Relaxed structures from a DFT study of interstitial H near the interface of Si3N4 on the polar faces of GaN

They can include metastable forms and reference structures, such as a clean host or a free molecule. Learned potentials proposed many of the starting structures, and made any amorphous part.

A periodic cell (Ga75H22N146Si50, charge -1), relaxed in r2SCAN:
293
Lattice="11.4786 0 0 -0.4415 11.4701 0 -0.2932 -0.2245 23.9293" pbc="T T T"
H 7.248 10.208 0.032
N 10.136 1.205 0.454
N 9.122 4.338 0.73
N 4.252 11.055 0.746
N 1.648 0.388 0.846
N 6.947 1.929 0.813
N 3.814 2.699 0.834
N 6.093 4.958 0.77
N 10.483 9.573 0.844
N 0.724 3.531 0.875
N 2.997 5.752 0.921
N -0.125 6.49 0.885
N 5.213 8.052 0.899
N 2.097 8.791 0.871
N 8.248 7.321 0.993
N 7.378 10.367 1.021
Ga 8.695 2.444 1.254
Ga 9.195 10.944 1.322
Ga 6.481 0.23 1.425
Ga 3.339 0.877 1.429
Ga 0.374 1.647 1.354
Ga 5.657 3.147 1.41
Ga 4.707 6.232 1.42
Ga 0.788 10.144 1.403
Ga 2.541 4.045 1.488
Ga 7.802 5.518 1.493
Ga 1.709 6.971 1.463
Ga 10.048 7.812 1.502
Ga 3.86 9.31 1.48
Ga 10.866 4.741 1.555
Ga 6.942 8.585 1.58
N 0.327 1.705 3.348
N 8.758 2.467 3.286
N 9.184 10.911 3.312
N 6.494 0.162 3.392
N 3.443 0.919 3.392
N 5.622 3.233 3.376
N 2.536 3.966 3.434
N 7.84 5.516 3.416
N 4.78 6.289 3.397
N 1.652 7.054 3.425
N 10.052 7.824 3.426
N 3.867 9.336 3.407
N 0.775 10.091 3.381
N 10.919 4.762 3.453
N 6.957 8.585 3.485
Ga 1.654 0.42 3.986
Ga 10.06 1.208 4
Ga 6.975 1.959 3.955
Ga 3.873 2.7 4.032
Ga 0.778 3.457 4.042
Ga 9.155 4.218 4.035
Ga 6.064 5 4.034
Ga 2.997 5.769 4.007
Ga 2.086 8.838 4.042
Ga 10.493 9.633 4.015
Ga 7.419 10.403 4.01
Ga 4.309 11.128 4.048
Ga -0.097 6.555 4.066
Ga 8.292 7.304 4.063
Ga 5.184 8.059 4.065
N 6.981 1.961 5.932
N 1.666 0.433 5.963
N 10.069 1.202 5.966
N 3.881 2.716 5.983
N 0.791 3.479 5.988
N 9.179 4.247 5.976
N 6.086 5.009 5.974
N 3 5.777 5.968
N -0.094 6.555 6.004
N 8.307 7.32 5.995
N 5.197 8.074 5.999
N 2.105 8.855 5.986
N 10.504 9.632 5.966
N 7.428 10.394 5.964
N 4.318 11.136 5.994
Ga 6.533 0.187 6.601
Ga 3.424 0.94 6.622
Ga 0.358 1.701 6.637
Ga 8.734 2.462 6.601
Ga 5.651 3.218 6.597
Ga 2.559 3.996 6.615
Ga 10.954 4.757 6.611
Ga 7.851 5.528 6.588
Ga 4.761 6.278 6.611
Ga 1.691 7.062 6.604
Ga 10.075 7.858 6.617
Ga 6.972 8.61 6.588
Ga 3.871 9.352 6.619
Ga 0.787 10.133 6.632
Ga 9.187 10.894 6.622
N 8.744 2.48 8.548
N 5.657 3.222 8.545
N 7.862 5.55 8.517
N 1.708 7.074 8.539
N 6.982 8.619 8.526
N 6.533 0.182 8.56
N 3.433 0.949 8.573
N 0.376 1.709 8.603
N 2.568 4.001 8.568
N 10.98 4.771 8.557
N 4.78 6.275 8.553
N 10.094 7.892 8.56
N 3.882 9.344 8.553
N 0.805 10.134 8.596
N 9.198 10.897 8.576
Ga 9.19 4.287 9.136
Ga -0.065 6.587 9.137
Ga 8.319 7.342 9.124
Ga 5.224 8.07 9.145
Ga 10.074 1.213 9.202
Ga 6.98 1.964 9.194
Ga 3.89 2.731 9.217
Ga 0.824 3.495 9.247
Ga 6.115 5.002 9.17
Ga 3.005 5.787 9.199
Ga 2.125 8.846 9.221
Ga 7.429 10.388 9.196
Ga 4.307 11.129 9.18
Ga 1.697 0.428 9.286
Ga 10.533 9.67 9.286
N -0.058 6.63 11.05
N 8.342 7.37 11.031
N 10.06 1.239 11.134
N 9.194 4.339 11.052
N 6.139 4.977 11.116
N 3.009 5.798 11.135
N 5.253 8.043 11.074
N 4.278 11.09 11.111
N 6.993 1.956 11.155
N 3.901 2.741 11.161
N 0.829 3.516 11.238
N 2.152 8.829 11.167
N 7.428 10.393 11.158
N 1.714 0.421 11.254
N 10.553 9.742 11.305
Ga 10.962 4.861 11.646
Ga 6.474 0.154 11.719
Ga 8.774 2.563 11.696
Ga 7.87 5.623 11.727
Ga 4.797 6.252 11.707
Ga 10.09 7.895 11.715
Ga 7.007 8.585 11.704
Ga 3.938 9.28 11.745
Ga 0.349 1.701 11.85
Ga 5.666 3.208 11.778
Ga 1.68 7.048 11.802
Ga 3.483 0.955 11.87
Ga 2.615 4.042 11.904
Ga 9.129 10.998 11.874
Ga 0.931 10.098 11.998
H 3.719 1.102 13.437
H 0.202 1.488 13.381
N 8.963 2.96 13.539
N 6.117 0.013 13.551
N 10.805 5.209 13.561
N 8.098 5.788 13.637
N 5.032 6.119 13.594
N 10.011 7.839 13.603
N 7.019 8.295 13.591
N 1.418 7.148 13.713
N 4.09 8.698 13.718
N 2.998 4.262 13.752
N 9.055 -0.001 13.911
N 5.611 3.137 13.853
N 1.585 9.838 13.917
H -0.002 4.546 13.991
H 6.586 3.384 14.062
Si 9.169 4.583 14.077
H 4.291 9.635 14.104
Si -0.207 6.85 14.231
Si 8.434 7.431 14.164
Si 5.532 7.624 14.189
Si 4.589 4.655 14.342
H 0.456 2.654 14.411
Si 2.406 8.358 14.447
H 9.35 10.975 14.471
Si 5.633 1.346 14.595
Si 6.992 11.181 14.6
Si 8.865 1.722 14.699
N 0.568 3.406 15.094
Si 2.206 3.889 15.209
Si 0.917 10.642 15.203
N 7.292 1.38 15.27
N 1.54 0.848 15.47
N 9.221 4.318 15.738
N 10.701 10.653 15.664
N 3.412 2.749 15.811
N 4.691 0.485 15.909
N 10.123 1.832 15.887
N -0.391 6.763 15.948
N 5.755 7.665 15.893
N 8.529 7.858 15.875
N 6.661 10.191 15.916
Si 10.64 3.45 16.149
N 4.749 4.848 16.065
N 2.857 8.097 16.12
Si -0.074 0.813 16.275
Si 3.027 1.21 16.289
N 2 5.254 16.277
H 9.067 5.104 16.356
Si 7.104 8.603 16.446
N 1.354 10.102 16.821
Si 9.88 7.57 16.934
Si 4.424 7.955 16.861
Si 5.348 10.901 16.9
Si 4.553 3.365 16.973
Si 0.527 5.7 17.029
H 6.462 2.117 17.068
Si 3.459 5.42 17.149
Si -0.294 10.21 17.287
Si 2.601 9.274 17.501
N 4.333 9.611 17.461
N -0.353 4.192 17.569
N 5.717 2.391 17.711
N 2.554 1.456 17.916
H 6.983 6.113 17.85
N -0.095 0.327 17.987
N 10.418 8.918 17.96
N 4.065 6.739 18.062
N 6.9 0.153 18.165
N 3.511 4.051 18.161
N 9.563 6.479 18.182
N 7.163 8.809 18.15
H 2.018 0.715 18.344
N 0.774 6.671 18.36
H 8.82 2.164 18.607
Si 8.081 6.031 18.838
Si 7.434 10.404 18.88
Si 2.647 2.839 18.962
Si 10.134 3.925 19.044
Si 5.93 1.298 19.137
N 9.71 2.231 19.095
N 2.214 8.943 19.18
N 8.408 4.428 19.332
Si 10.418 0.713 19.413
Si 10.838 6.628 19.52
Si 1.913 7.239 19.497
N 9.04 10.704 19.494
Si 6.593 8.159 19.707
Si 10.161 9.315 19.668
Si 4.429 6.277 19.801
N 4.989 -0.054 19.923
N 1.343 3.173 20.039
N 3.871 2.326 20.055
N 5.534 4.891 20.145
N 10.94 4.992 20.087
N 2.812 5.91 20.245
N 4.984 7.948 20.218
N 7.533 6.868 20.273
N 6.694 9.795 20.311
N 6.443 2.461 20.367
Si 7.163 4.03 20.41
N 9.866 7.846 20.381
N 2.153 0.372 20.495
Si 1.76 10.086 20.498
N 0.053 9.877 20.585
Si 4.94 3.376 20.736
N 0.721 6.989 20.7
Si 3.786 0.779 20.751
Si 1.104 5.061 20.762
Si 4.814 9.748 20.762
Si 1.152 1.709 21.031
N 11.024 0.975 21.134
H -0.286 10.67 21.141
Si 8.685 7.417 21.512
H 0.616 7.605 21.483
N 3.148 9.857 21.618
Si 7.262 10.125 21.927
N 8.377 0.314 22.13
N 7.349 4.247 22.184
N 4.056 0.947 22.448
H 7.567 0.886 22.393
N 4.519 3.64 22.394
N 8.155 8.765 22.392
N 5.525 10.174 22.38
Si 9.827 1.271 22.48
N 10.123 3.052 22.55
N 0.683 5.018 22.505
N 9.422 6.026 22.497
N 1.669 2.387 22.558
H 5.52 6.112 22.571
Si 8.921 4.358 22.877
Si 5.79 4.705 22.939
H -0.056 7.68 22.87
Si 4.026 10.822 22.912
Si 3.414 2.422 23.032
Si 0.37 3.433 23.07
Si -0.422 6.263 23.052
H 4.976 7.877 23.809
H 1.854 8.562 23.781
H 10.106 9.284 23.754
H 7.951 7.241 23.909

A periodic cell (Ga75H22N146Si50, net moment 1 μB), relaxed in r2SCAN:
293
Lattice="11.4786 0 0 -0.4415 11.4701 0 -0.2932 -0.2245 23.9293" pbc="T T T"
H 7.246 10.206 0.033
N 10.141 1.204 0.449
N 9.127 4.34 0.729
N 4.257 11.053 0.748
N 1.653 0.385 0.836
N 6.951 1.927 0.801
N 3.818 2.696 0.834
N 6.098 4.955 0.772
N 10.491 9.571 0.849
N 0.729 3.531 0.876
N 3.002 5.75 0.909
N -0.113 6.485 0.887
N 5.218 8.05 0.903
N 2.102 8.789 0.876
N 8.252 7.319 1.002
N 7.382 10.364 1.021
Ga 8.694 2.442 1.265
Ga 9.2 10.94 1.33
Ga 6.487 0.231 1.433
Ga 3.34 0.874 1.436
Ga 0.381 1.642 1.36
Ga 5.662 3.142 1.417
Ga 4.709 6.231 1.427
Ga 0.795 10.144 1.412
Ga 2.549 4.047 1.495
Ga 7.804 5.515 1.504
Ga 1.723 6.971 1.475
Ga 10.055 7.811 1.511
Ga 3.865 9.308 1.489
Ga 10.872 4.737 1.563
Ga 6.944 8.584 1.592
N 0.33 1.704 3.346
N 8.761 2.466 3.285
N 9.187 10.91 3.313
N 6.498 0.162 3.393
N 3.445 0.918 3.393
N 5.626 3.231 3.376
N 2.54 3.966 3.434
N 7.843 5.514 3.42
N 4.783 6.287 3.398
N 1.658 7.053 3.429
N 10.057 7.823 3.429
N 3.871 9.335 3.411
N 0.78 10.091 3.384
N 10.923 4.761 3.456
N 6.961 8.584 3.491
Ga 1.657 0.42 3.995
Ga 10.064 1.207 4.004
Ga 6.978 1.958 3.964
Ga 3.876 2.699 4.036
Ga 0.782 3.455 4.046
Ga 9.158 4.217 4.041
Ga 6.066 4.998 4.04
Ga 3.001 5.767 4.017
Ga 2.09 8.838 4.048
Ga 10.498 9.633 4.021
Ga 7.422 10.403 4.017
Ga -0.092 6.554 4.072
Ga 8.296 7.303 4.07
Ga 5.187 8.057 4.071
Ga 4.312 11.128 4.053
N 6.984 1.961 5.934
N 1.669 0.434 5.965
N 10.072 1.202 5.967
N 3.883 2.716 5.984
N 0.793 3.478 5.99
N 9.181 4.246 5.978
N 6.088 5.008 5.977
N 3.003 5.777 5.972
N -0.092 6.554 6.007
N 8.309 7.32 5.998
N 5.199 8.073 6.002
N 2.108 8.855 5.989
N 10.506 9.632 5.968
N 7.43 10.394 5.966
N 4.321 11.136 5.996
Ga 6.535 0.187 6.604
Ga 3.427 0.941 6.625
Ga 0.36 1.701 6.64
Ga 8.737 2.461 6.605
Ga 5.653 3.218 6.6
Ga 2.562 3.995 6.619
Ga 10.957 4.757 6.615
Ga 7.853 5.528 6.592
Ga 4.764 6.278 6.615
Ga 1.693 7.062 6.608
Ga 10.077 7.858 6.62
Ga 6.974 8.609 6.591
Ga 3.873 9.352 6.621
Ga 0.79 10.133 6.636
Ga 9.19 10.894 6.624
N 5.658 3.223 8.548
N 7.863 5.551 8.52
N 1.709 7.074 8.542
N 6.983 8.619 8.528
N 6.534 0.182 8.563
N 3.434 0.95 8.575
N 0.377 1.709 8.605
N 8.745 2.48 8.551
N 2.569 4.001 8.57
N 10.98 4.771 8.56
N 4.78 6.276 8.556
N 10.095 7.893 8.563
N 3.884 9.345 8.556
N 0.807 10.136 8.598
N 9.198 10.898 8.578
Ga 9.191 4.287 9.135
Ga -0.064 6.588 9.137
Ga 8.319 7.343 9.124
Ga 5.225 8.071 9.146
Ga 10.075 1.214 9.202
Ga 6.981 1.964 9.195
Ga 3.891 2.731 9.216
Ga 0.824 3.496 9.247
Ga 6.115 5.002 9.169
Ga 3.006 5.787 9.199
Ga 2.126 8.847 9.22
Ga 7.43 10.388 9.194
Ga 4.307 11.129 9.179
Ga 1.699 0.43 9.287
Ga 10.534 9.671 9.284
N 8.34 7.372 11.033
N 10.061 1.24 11.135
N 9.192 4.339 11.054
N 6.138 4.979 11.117
N 3.008 5.798 11.136
N -0.059 6.632 11.051
N 5.252 8.043 11.077
N 4.276 11.091 11.112
N 6.992 1.956 11.158
N 3.901 2.742 11.162
N 0.828 3.518 11.239
N 2.151 8.829 11.167
N 7.428 10.393 11.159
N 1.717 0.425 11.26
N 10.553 9.743 11.305
Ga 10.961 4.862 11.638
Ga 6.473 0.153 11.714
Ga 8.773 2.562 11.693
Ga 7.868 5.623 11.72
Ga 4.796 6.253 11.704
Ga 10.089 7.898 11.71
Ga 7.005 8.587 11.704
Ga 3.937 9.28 11.739
Ga 0.349 1.703 11.849
Ga 5.666 3.21 11.774
Ga 1.68 7.048 11.797
Ga 3.487 0.958 11.867
Ga 2.614 4.043 11.898
Ga 9.129 10.998 11.864
Ga 0.93 10.101 11.988
H 3.75 1.117 13.441
H 0.198 1.493 13.383
N 6.108 0.004 13.547
N 8.96 2.958 13.539
N 10.8 5.21 13.557
N 8.092 5.789 13.635
N 5.027 6.119 13.596
N 10.006 7.842 13.602
N 7.013 8.298 13.597
N 1.416 7.148 13.713
N 4.087 8.696 13.721
N 2.994 4.257 13.751
N 9.045 0.001 13.91
N 5.604 3.138 13.856
N 1.587 9.84 13.913
H -0.005 4.55 13.982
H 6.58 3.381 14.066
Si 9.163 4.582 14.067
H 4.29 9.636 14.098
Si -0.211 6.851 14.216
Si 8.428 7.429 14.153
Si 5.526 7.622 14.188
Si 4.586 4.654 14.339
H 0.443 2.66 14.399
Si 2.404 8.36 14.441
H 9.34 10.975 14.465
Si 5.617 1.343 14.578
Si 6.983 11.182 14.594
Si 8.852 1.719 14.694
N 0.561 3.402 15.094
Si 2.201 3.883 15.201
Si 0.918 10.649 15.191
N 7.277 1.379 15.266
N 1.535 0.853 15.469
N 9.212 4.32 15.732
N 10.699 10.657 15.656
N 3.404 2.753 15.821
N 4.68 0.485 15.909
N 10.108 1.83 15.892
N -0.394 6.76 15.941
N 5.75 7.66 15.899
N 8.523 7.855 15.873
N 6.653 10.193 15.916
Si 10.628 3.449 16.138
N 4.744 4.853 16.068
N 2.85 8.098 16.122
Si -0.079 0.819 16.265
Si 3.022 1.211 16.289
H 9.063 5.115 16.338
N 1.996 5.248 16.271
Si 7.097 8.607 16.435
N 1.353 10.11 16.816
Si 9.879 7.571 16.909
Si 4.416 7.955 16.861
Si 5.338 10.904 16.89
Si 4.55 3.37 16.972
Si 0.525 5.691 17.006
H 6.449 2.114 17.059
Si 3.452 5.42 17.143
Si -0.292 10.217 17.269
Si 2.601 9.282 17.49
N 4.332 9.611 17.467
N -0.366 4.191 17.562
N 5.711 2.394 17.711
N 2.544 1.455 17.919
H 6.965 6.137 17.879
N 10.421 8.917 17.948
N -0.103 0.324 17.987
N 4.038 6.743 18.071
N 7.17 8.817 18.145
N 6.892 0.16 18.16
N 3.509 4.058 18.171
N 9.565 6.495 18.181
H 2.005 0.715 18.343
N 0.773 6.656 18.347
H 8.841 2.147 18.546
Si 8.089 6.026 18.83
Si 7.423 10.416 18.869
Si 2.65 2.836 18.958
Si 10.129 3.91 19.033
Si 5.921 1.301 19.131
N 9.695 2.225 19.094
N 2.2 8.948 19.172
N 8.407 4.432 19.332
Si 10.418 0.718 19.415
Si 10.856 6.584 19.471
Si 1.899 7.249 19.479
N 9.035 10.702 19.487
Si 10.16 9.347 19.619
Si 6.6 8.186 19.696
Si 4.418 6.276 19.799
N 4.984 -0.057 19.92
N 1.348 3.175 20.047
N 3.869 2.322 20.055
N 5.539 4.905 20.145
N 10.939 4.978 20.078
N 5.005 7.932 20.222
N 2.777 5.923 20.255
N 7.624 6.94 20.264
N 6.697 9.808 20.31
N 6.438 2.462 20.364
Si 7.168 4.016 20.414
N 9.873 7.819 20.356
N 2.139 0.358 20.493
Si 1.758 10.075 20.502
N 0.026 9.838 20.607
Si 4.938 3.379 20.736
Si 1.107 4.998 20.748
N 0.685 7.034 20.684
Si 3.78 0.772 20.751
Si 4.814 9.757 20.763
Si 1.148 1.698 21.041
N 11.02 0.967 21.133
H -0.321 10.624 21.173
H 0.599 7.633 21.483
Si 8.697 7.411 21.589
N 3.148 9.85 21.614
Si 7.262 10.144 21.93
N 8.373 0.324 22.128
N 7.357 4.259 22.178
N 4.051 0.941 22.444
H 7.568 0.89 22.418
N 4.52 3.64 22.39
N 8.19 8.794 22.389
N 5.526 10.171 22.376
Si 9.826 1.271 22.496
N 10.128 3.054 22.544
N 0.687 5.009 22.488
N 9.44 6.033 22.503
N 1.671 2.382 22.556
H 5.525 6.109 22.571
Si 8.925 4.35 22.887
Si 5.79 4.704 22.948
H -0.035 7.675 22.874
Si 4.027 10.821 22.922
Si 3.418 2.417 23.037
Si 0.375 3.427 23.078
Si -0.395 6.256 23.066
H 4.978 7.874 23.813
H 1.863 8.561 23.786
H 10.119 9.289 23.76
H 7.945 7.228 23.921

A periodic cell (Ga75H22N146Si50, charge +1), relaxed in r2SCAN:
293
Lattice="11.4786 0 0 -0.4415 11.4701 0 -0.2932 -0.2245 23.9293" pbc="T T T"
H 7.195 10.257 0.012
N 10.158 1.2 0.443
N 9.14 4.34 0.727
N 1.671 0.378 0.825
N 6.965 1.921 0.793
N 3.833 2.689 0.847
N 6.111 4.951 0.783
N 10.51 9.561 0.842
N 4.282 11.046 0.755
N 0.748 3.524 0.875
N 3.015 5.743 0.897
N -0.083 6.448 0.881
N 5.232 8.042 0.903
N 2.124 8.783 0.888
N 8.274 7.313 0.975
N 7.398 10.359 0.997
Ga 8.704 2.439 1.274
Ga 9.216 10.928 1.324
Ga 3.355 0.864 1.445
Ga 0.401 1.631 1.365
Ga 5.681 3.135 1.429
Ga 4.717 6.227 1.438
Ga 0.812 10.139 1.414
Ga 6.509 0.229 1.452
Ga 2.568 4.045 1.506
Ga 7.817 5.514 1.51
Ga 1.743 6.963 1.489
Ga 10.083 7.794 1.496
Ga 3.885 9.302 1.501
Ga 10.886 4.723 1.573
Ga 6.963 8.579 1.575
N 0.343 1.697 3.344
N 8.771 2.462 3.285
N 9.197 10.903 3.303
N 6.511 0.158 3.399
N 3.456 0.912 3.397
N 5.639 3.225 3.381
N 2.551 3.963 3.439
N 7.855 5.51 3.42
N 4.791 6.281 3.402
N 1.67 7.046 3.434
N 10.071 7.813 3.414
N 3.885 9.332 3.418
N 0.792 10.087 3.382
N 10.934 4.751 3.461
N 6.976 8.579 3.475
Ga 1.668 0.413 4.001
Ga 10.075 1.2 4.003
Ga 6.99 1.954 3.975
Ga 3.887 2.693 4.042
Ga 9.168 4.212 4.047
Ga 6.076 4.994 4.044
Ga 3.011 5.762 4.03
Ga 10.509 9.625 4.015
Ga 7.435 10.395 4.017
Ga 0.794 3.448 4.053
Ga -0.082 6.547 4.075
Ga 8.31 7.3 4.067
Ga 5.203 8.053 4.071
Ga 2.102 8.834 4.053
Ga 4.323 11.123 4.061
N 6.991 1.958 5.939
N 1.675 0.43 5.968
N 10.079 1.198 5.964
N 3.89 2.712 5.988
N 0.8 3.473 5.993
N 9.187 4.242 5.98
N 6.095 5.004 5.978
N 3.009 5.772 5.979
N -0.086 6.55 6.008
N 8.317 7.317 5.993
N 5.207 8.07 6.001
N 2.114 8.851 5.991
N 10.513 9.627 5.963
N 7.437 10.389 5.964
N 4.327 11.133 6.001
Ga 6.542 0.182 6.606
Ga 3.432 0.938 6.63
Ga 0.366 1.696 6.643
Ga 8.744 2.457 6.607
Ga 5.659 3.215 6.604
Ga 2.568 3.99 6.624
Ga 10.963 4.753 6.616
Ga 7.859 5.526 6.591
Ga 4.771 6.275 6.617
Ga 1.698 7.059 6.61
Ga 10.083 7.855 6.619
Ga 6.981 8.605 6.591
Ga 3.88 9.348 6.622
Ga 0.795 10.129 6.637
Ga 9.197 10.89 6.622
N 7.865 5.55 8.519
N 1.71 7.072 8.545
N 6.983 8.616 8.527
N 6.535 0.179 8.564
N 3.436 0.949 8.58
N 0.38 1.706 8.609
N 8.747 2.476 8.553
N 5.659 3.22 8.551
N 2.571 3.999 8.574
N 10.982 4.769 8.562
N 4.781 6.274 8.557
N 10.097 7.891 8.562
N 3.885 9.343 8.556
N 0.809 10.136 8.601
N 9.201 10.896 8.575
Ga 9.191 4.284 9.132
Ga -0.063 6.586 9.135
Ga 8.32 7.342 9.12
Ga 5.225 8.069 9.143
Ga 10.077 1.211 9.202
Ga 6.982 1.962 9.194
Ga 3.892 2.73 9.22
Ga 0.826 3.493 9.247
Ga 6.116 5.001 9.166
Ga 3.007 5.785 9.199
Ga 2.127 8.845 9.218
Ga 7.432 10.385 9.189
Ga 4.308 11.127 9.177
Ga 1.701 0.429 9.291
Ga 10.536 9.67 9.278
N 8.335 7.374 11.031
N 10.061 1.239 11.137
N 9.188 4.337 11.052
N 6.133 4.98 11.114
N 3.005 5.796 11.14
N -0.062 6.632 11.051
N 5.244 8.042 11.076
N 4.272 11.09 11.113
N 6.989 1.953 11.16
N 3.898 2.745 11.17
N 0.825 3.518 11.241
N 2.146 8.828 11.169
N 7.425 10.391 11.154
N 1.719 0.429 11.274
N 10.551 9.744 11.303
Ga 10.956 4.861 11.629
Ga 6.471 0.149 11.708
Ga 8.769 2.559 11.688
Ga 7.863 5.622 11.707
Ga 4.792 6.251 11.702
Ga 10.084 7.9 11.698
Ga 6.994 8.587 11.695
Ga 3.931 9.279 11.736
Ga 5.666 3.213 11.772
Ga 1.677 7.048 11.793
Ga 3.493 0.96 11.864
Ga 0.345 1.706 11.853
Ga 2.607 4.044 11.9
Ga 9.124 10.996 11.856
Ga 0.925 10.1 11.983
H 0.189 1.512 13.39
N 6.093 -0.017 13.539
H 3.817 1.141 13.454
N 8.949 2.958 13.537
N 10.789 5.209 13.554
N 8.08 5.79 13.625
N 5.014 6.115 13.599
N 9.994 7.842 13.595
N 6.99 8.299 13.59
N 1.407 7.144 13.716
N 4.072 8.692 13.727
N 2.978 4.255 13.764
N 9.026 0.001 13.91
N 5.59 3.143 13.857
N 1.578 9.837 13.917
H -0.013 4.552 13.973
H 6.565 3.38 14.078
Si 9.147 4.582 14.055
Si 8.408 7.433 14.126
H 4.279 9.634 14.096
Si -0.223 6.85 14.197
Si 5.506 7.62 14.185
Si 4.575 4.652 14.339
H 0.431 2.674 14.399
Si 2.394 8.358 14.442
Si 5.579 1.33 14.546
H 9.322 10.975 14.46
Si 6.963 11.181 14.59
Si 8.826 1.715 14.686
N 0.55 3.402 15.112
Si 2.191 3.881 15.212
Si 0.904 10.642 15.19
N 7.248 1.377 15.253
N 1.525 0.846 15.474
N 10.681 10.658 15.648
N 9.196 4.328 15.724
N 3.387 2.754 15.845
N 8.497 7.878 15.842
N 4.663 0.477 15.908
N 10.085 1.83 15.893
N -0.405 6.767 15.934
N 5.725 7.657 15.904
N 6.627 10.194 15.916
Si 10.602 3.447 16.125
N 4.73 4.853 16.076
N 2.833 8.089 16.135
Si -0.095 0.822 16.251
Si 3.018 1.2 16.283
H 9.05 5.126 16.326
N 1.986 5.248 16.299
Si 7.068 8.611 16.423
N 1.322 10.091 16.819
Si 9.845 7.597 16.853
Si 4.4 7.952 16.878
Si 5.32 10.903 16.892
H 6.427 2.096 17.038
Si 4.547 3.37 16.978
Si 0.512 5.696 16.985
Si 3.452 5.419 17.157
Si -0.324 10.216 17.257
Si 2.579 9.274 17.491
N 4.308 9.613 17.488
N 11.078 4.188 17.566
N 5.711 2.389 17.711
N 2.556 1.421 17.924
H 6.816 6.132 17.945
N 10.382 8.909 17.937
N -0.122 0.323 17.98
N 9.434 6.467 18.074
N 4.023 6.736 18.087
N 7.149 8.803 18.137
N 6.908 0.158 18.161
N 3.502 4.058 18.192
H 2.004 0.687 18.341
N 0.651 6.667 18.374
H 8.819 2.09 18.51
Si 7.994 6.013 18.818
Si 2.677 2.798 18.946
Si 7.43 10.396 18.857
Si 10.087 3.846 19.022
Si 5.947 1.307 19.131
N 9.647 2.182 19.098
Si 10.676 6.384 19.234
N 2.143 8.954 19.185
N 8.383 4.436 19.331
Si 10.413 0.692 19.416
N 9.05 10.658 19.496
Si 1.649 7.342 19.561
Si 10.236 9.344 19.625
Si 6.617 8.174 19.711
Si 4.309 6.33 19.815
N 5.015 -0.039 19.932
N 1.355 3.134 20.03
N 3.863 2.335 20.081
N 10.933 4.935 20.06
N 5.46 4.955 20.172
N 7.763 7.011 20.235
N 5.007 7.933 20.241
N 2.543 6.04 20.302
N 6.707 9.8 20.307
N 6.425 2.495 20.364
Si 7.156 4.032 20.444
N 10.367 7.682 20.395
N 2.179 0.381 20.505
Si 1.778 10.12 20.518
N 0.038 9.957 20.594
Si 4.921 3.408 20.747
Si 1.111 4.783 20.7
Si 3.819 0.786 20.774
N 0.315 7.437 20.791
Si 4.849 9.767 20.771
N 11.026 0.985 21.126
Si 1.164 1.669 21.065
H -0.312 10.79 21.084
Si 8.852 7.393 21.549
H 0.514 8.022 21.587
N 3.179 9.866 21.612
Si 7.338 10.145 21.901
N 8.394 0.333 22.113
N 7.37 4.296 22.183
N 8.398 8.844 22.251
H 7.583 0.874 22.439
N 4.521 3.652 22.406
N 0.718 4.974 22.424
N 5.578 10.155 22.382
N 4.095 0.944 22.461
Si 9.837 1.275 22.515
N 10.143 3.056 22.542
N 9.512 6.026 22.487
N 1.691 2.374 22.555
H 5.526 6.123 22.593
Si 8.948 4.356 22.895
Si 4.076 10.821 22.937
Si 5.791 4.718 22.968
H 0.068 7.66 23.009
Si 3.444 2.413 23.057
Si 0.392 3.413 23.088
Si -0.318 6.239 23.059
H 4.976 7.861 23.813
H 1.892 8.55 23.799
H 10.133 9.288 23.751
H 7.973 7.181 23.891
